Relaxed crystal structures

TaO(AsO4) (P4/n), relaxed in r2SCAN:
{"group": "P4/n", "origin": 2, "cell": {"a": 6.61, "c": 3.97}, "sites": [["Ta", "2c", 0.25, 0.25, 0.2251], ["As", "2b", 0.25, 0.75, 0.5], ["O", "2c", 0.25, 0.25, 0.7653], ["O", "8g", 0.2996, 0.5458, 0.2639]]}

NbO(AsO4) (P4/n), relaxed in r2SCAN:
{"group": "P4/n", "origin": 2, "cell": {"a": 6.567, "c": 4.083}, "sites": [["Nb", "2c", 0.25, 0.25, 0.2067], ["As", "2b", 0.25, 0.75, 0.5], ["O", "2c", 0.25, 0.25, 0.7743], ["O", "8g", 0.3035, 0.5464, 0.2677]]}

Rb2TaSbO6 (C2/m), relaxed in r2SCAN:
{"group": "C2/m", "cell": {"a": 9.69, "b": 8.53, "c": 8.091, "beta": 95.59}, "sites": [["Rb", "4i", 0.6573, 0, 0.2395], ["Rb", "4h", 0, 0.23, 0.5], ["Sb", "4g", 0, 0.1838, 0], ["Ta", "4i", 0.2687, 0, 0.1925], ["O", "4i", 0.1199, 0, 0.9361], ["O", "4i", 0.3312, 0, 0.4102], ["O", "8j", 0.1237, 0.1671, 0.2072], ["O", "8j", 0.3893, 0.1597, 0.1048]]}

Cs2TaSbO6 (C2/m), relaxed in r2SCAN:
{"group": "C2/m", "cell": {"a": 9.708, "b": 8.616, "c": 8.546, "beta": 96.18}, "sites": [["Cs", "4i", 0.6681, 0, 0.2525], ["Cs", "4h", 0, 0.2214, 0.5], ["Sb", "4g", 0, 0.184, 0], ["Ta", "4i", 0.2699, 0, 0.1797], ["O", "4i", 0.1193, 0, 0.9416], ["O", "4i", 0.3326, 0, 0.3871], ["O", "8j", 0.124, 0.1646, 0.1966], ["O", "8j", 0.3888, 0.1603, 0.0982]]}

CsRbTaSbO6 (C2/m), relaxed in r2SCAN:
{"group": "C2/m", "cell": {"a": 9.735, "b": 8.553, "c": 8.273, "beta": 96.18}, "sites": [["Rb", "4i", 0.6599, 0, 0.2388], ["Cs", "4h", 0, 0.2204, 0.5], ["Sb", "4g", 0, 0.1839, 0], ["Ta", "4i", 0.2711, 0, 0.1877], ["O", "4i", 0.118, 0, 0.9346], ["O", "4i", 0.3285, 0, 0.4028], ["O", "8j", 0.1281, 0.1678, 0.1993], ["O", "8j", 0.3928, 0.1591, 0.1052]]}

K2TaSbO6 (C2/m), relaxed in r2SCAN:
{"group": "C2/m", "cell": {"a": 9.655, "b": 8.47, "c": 7.738, "beta": 95.46}, "sites": [["K", "4i", 0.6538, 0, 0.2268], ["K", "4h", 0, 0.2424, 0.5], ["Sb", "4g", 0, 0.1841, 0], ["Ta", "4i", 0.2681, 0, 0.2043], ["O", "4i", 0.1208, 0, 0.9331], ["O", "4i", 0.3321, 0, 0.4306], ["O", "8j", 0.1237, 0.1695, 0.2171], ["O", "8j", 0.3899, 0.1588, 0.1105]]}

Rb2Ta4O11 (C2/m), relaxed in r2SCAN:
{"group": "C2/m", "cell": {"a": 17.357, "b": 3.849, "c": 8.322, "beta": 98.41}, "sites": [["Rb", "4i", 0.5831, 0, 0.3785], ["Ta", "4i", 0.7384, 0, 0.8142], ["Ta", "4i", 0.9066, 0, 0.0966], ["O", "2a", 0, 0, 0], ["O", "4i", 0.7815, 0, 0.1233], ["O", "4i", 0.7101, 0, 0.6057], ["O", "4i", 0.8461, 0, 0.8431], ["O", "4i", 0.625, 0, 0.9068], ["O", "4i", 0.9497, 0, 0.3042]]}

RbTaO3 (C2/m), relaxed in r2SCAN:
{"group": "C2/m", "cell": {"a": 10.283, "b": 3.882, "c": 9.34, "beta": 114.07}, "sites": [["Rb", "4i", 0.5846, 0, 0.3651], ["Ta", "4i", 0.1714, 0, 0.0895], ["O", "4i", 0.3048, 0, 0.9545], ["O", "4i", 0.0105, 0, 0.1374], ["O", "4i", 0.2949, 0, 0.2948]]}

Rb2TaSbO6 (C2/m), relaxed in PBEsol:
{"group": "C2/m", "cell": {"a": 9.686, "b": 8.547, "c": 8.042, "beta": 95.87}, "sites": [["Rb", "4i", 0.6564, 0, 0.2363], ["Rb", "4h", 0, 0.2349, 0.5], ["Sb", "4g", 0, 0.1839, 0], ["Ta", "4i", 0.2686, 0, 0.1936], ["O", "4i", 0.1217, 0, 0.937], ["O", "4i", 0.3313, 0, 0.4136], ["O", "8j", 0.1241, 0.1676, 0.2102], ["O", "8j", 0.3892, 0.1589, 0.1062]]}
